Relaxed structures from a DFT study of the aqueous cleavage of the Si-O bond of Si(OH)2F-OSi(OH)3 (a cluster model of SiO2) by water (helped by H2PO4⁻); 3 further explicit waters

They can include metastable forms and fragments. Learned potentials proposed many of the starting structures.

The reactants' complex (1 F, 15 H, 14 O, 1 P and 2 Si atoms, charge -1, singlet), relaxed in B3LYP-D4 in a continuum of water:
33
pbc="F F F"
O -2.193 -1.421 2.816
Si -1.201 -1.007 1.594
O -1.079 0.622 1.509
O 0.267 -1.703 1.801
O -1.893 -1.584 0.234
Si -1.949 -1.658 -1.384
O -0.479 -1.931 -2.012
O -2.709 -0.395 -2.047
F -2.875 -2.922 -1.741
O 0.596 0.078 -3.833
O 3.008 0.737 0.34
P 1.81 0.36 -0.621
O 2.458 0.656 -2.035
O 1.48 -1.12 -0.49
O 0.619 1.268 -0.382
O 2.314 0.181 2.807
O 0.375 2.035 3.436
O -1.117 1.716 -2.369
H 1.711 -0.573 2.655
H -0.45 0.947 0.793
H 0.839 -1.618 0.988
H 0.314 -1.687 -1.44
H -2.187 0.446 -2.182
H -0.044 0.769 -3.555
H 0.229 -0.734 -3.428
H 1.817 0.446 -2.788
H -1.964 -1.173 3.723
H 1.705 0.898 3.113
H 2.788 0.553 1.315
H 0.005 1.951 4.328
H -0.266 1.578 2.847
H -0.48 1.656 -1.606
H -1.45 2.626 -2.387

The products' complex (1 F, 15 H, 14 O, 1 P and 2 Si atoms, charge -1, singlet), relaxed in B3LYP-D4 in a continuum of water:
33
pbc="F F F"
O 3.361 -0.016 -0.337
Si 2.095 0.616 -1.123
O 2.737 1.6 -2.261
O 1.115 1.53 -0.171
O 1.169 -0.538 -1.845
Si -2.033 1.395 -1.894
O -0.868 2.511 -1.729
O -1.444 -0.12 -1.737
F -2.604 1.574 -3.387
O -3.32 1.594 -0.939
O -0.453 0.343 1.577
P -0.743 -1.139 1.627
O 0.445 -2.06 1.583
O -1.525 -1.512 2.974
O -1.804 -1.52 0.504
O 2.932 -1.135 2.021
O 1.236 -2.959 -0.838
O -2.635 1.952 1.596
H -1.828 1.377 1.66
H 2.156 1.976 -2.939
H 0.552 1.062 0.517
H -0.123 2.299 -1.111
H -0.466 -0.285 -1.877
H -3.142 1.726 0.039
H -1.704 -1.007 -0.347
H 2.131 -3.319 -0.748
H -2.311 -0.964 3.146
H 2.905 -0.478 2.733
H 1.999 -1.464 1.934
H 1.247 -1.487 -1.515
H 0.958 -2.71 0.081
H 3.224 -0.422 0.568
H -3.261 1.58 2.237

An intermediate (1 F, 15 H, 14 O, 1 P and 2 Si atoms, charge -1, singlet), relaxed in B3LYP-D4 in a continuum of water:
33
pbc="F F F"
O 0.457 -1.898 -3.306
Si -0.912 -1.403 -2.574
O -1.247 0.173 -2.892
O -2.107 -2.326 -3.205
O -0.754 -1.598 -0.964
Si -1.637 -1.329 0.408
O -2.056 0.241 0.817
O -1.927 -2.557 1.49
F -3.133 -1.579 -0.404
O -0.028 -1.08 1.286
O 2.013 0.077 0.166
P 2.111 0.659 -1.227
O 3.321 1.723 -1.251
O 0.795 1.508 -1.532
O 2.36 -0.265 -2.375
O 1.725 1.786 2.261
O 0.074 0.108 3.621
O -0.412 2.409 0.559
H 1.248 -1.358 -3.033
H -0.601 0.797 -2.496
H -2.932 -2.353 -2.696
H -2.943 0.497 0.524
H -2.794 -2.972 1.38
H 0.726 -0.633 0.78
H -0.042 -0.686 2.213
H 3.323 2.334 -0.495
H 0.333 1.897 -0.705
H 2.51 2.294 2.514
H 2 1.182 1.526
H 0.744 0.77 3.322
H 0.518 -0.42 4.302
H -1.015 1.647 0.733
H 0.279 2.354 1.255

An intermediate (1 F, 15 H, 14 O, 1 P and 2 Si atoms, charge -1, singlet), relaxed in B3LYP-D4 in a continuum of water:
33
pbc="F F F"
O 2.698 0.795 -0.767
Si 1.257 1.467 -0.396
O 1.397 3.065 -0.728
O 1 1.21 1.219
O 0.025 0.825 -1.224
Si -1.442 1.305 -2.033
O -2.347 0.719 -0.718
O -0.953 2.918 -2.052
F -2.943 1.759 -2.804
O -1.084 0.278 -3.306
O -1.544 -2.366 0.924
P -1.729 -1.381 2.127
O -3.039 -1.587 2.786
O -0.567 -1.595 3.168
O -1.484 0.08 1.574
O 2.739 -1.843 0.012
O 0.136 -1.923 -0.924
O 1.902 -1.012 2.474
H 2.485 -0.896 3.24
H 0.607 3.368 -1.234
H 0.092 0.906 1.451
H -3.305 0.828 -0.805
H -1.593 3.528 -2.446
H -1.774 0.263 -3.985
H -1.874 0.307 0.646
H 1.068 -2.052 -0.634
H 0.379 -1.398 2.876
H 2.59 -1.723 0.979
H 3.48 -2.46 -0.084
H 0.07 -0.957 -1.116
H -0.821 -2.165 0.21
H 2.827 -0.154 -0.523
H 1.753 -0.11 2.094

An intermediate (1 F, 15 H, 14 O, 1 P and 2 Si atoms, charge -1, singlet), relaxed in B3LYP-D4 in a continuum of water:
33
pbc="F F F"
O 0.927 1.15 -2.201
Si 1.228 1.974 -0.833
O 1.058 3.577 -1.066
O 2.722 1.756 -0.247
O 0.112 1.469 0.321
Si -1.822 1.722 0.453
O -1.55 3.113 -0.428
O -2.081 0.306 -0.357
F -3.478 2.017 0.623
O -1.541 1.676 2.089
O -0.232 -1.149 -1.64
P 0.409 -2.346 -0.984
O 1.904 -2.434 -0.972
O -0.085 -2.483 0.53
O -0.229 -3.612 -1.748
O -2.624 -2.017 0.955
O 1.017 -0.293 1.932
O 3.338 -0.733 0.491
H 4.24 -1.055 0.636
H 0.116 3.835 -0.983
H 3.035 0.836 -0.031
H -2.353 3.605 -0.655
H -1.331 -0.173 -0.793
H -2.348 1.749 2.62
H 0.121 -4.469 -1.449
H 1.95 -0.434 1.654
H -1.082 -2.378 0.672
H -2.628 -1.14 0.5
H -3.239 -2.573 0.452
H 0.466 0.78 1.01
H 0.567 -1.103 1.608
H 0.545 0.235 -2.078
H 2.873 -1.407 -0.08
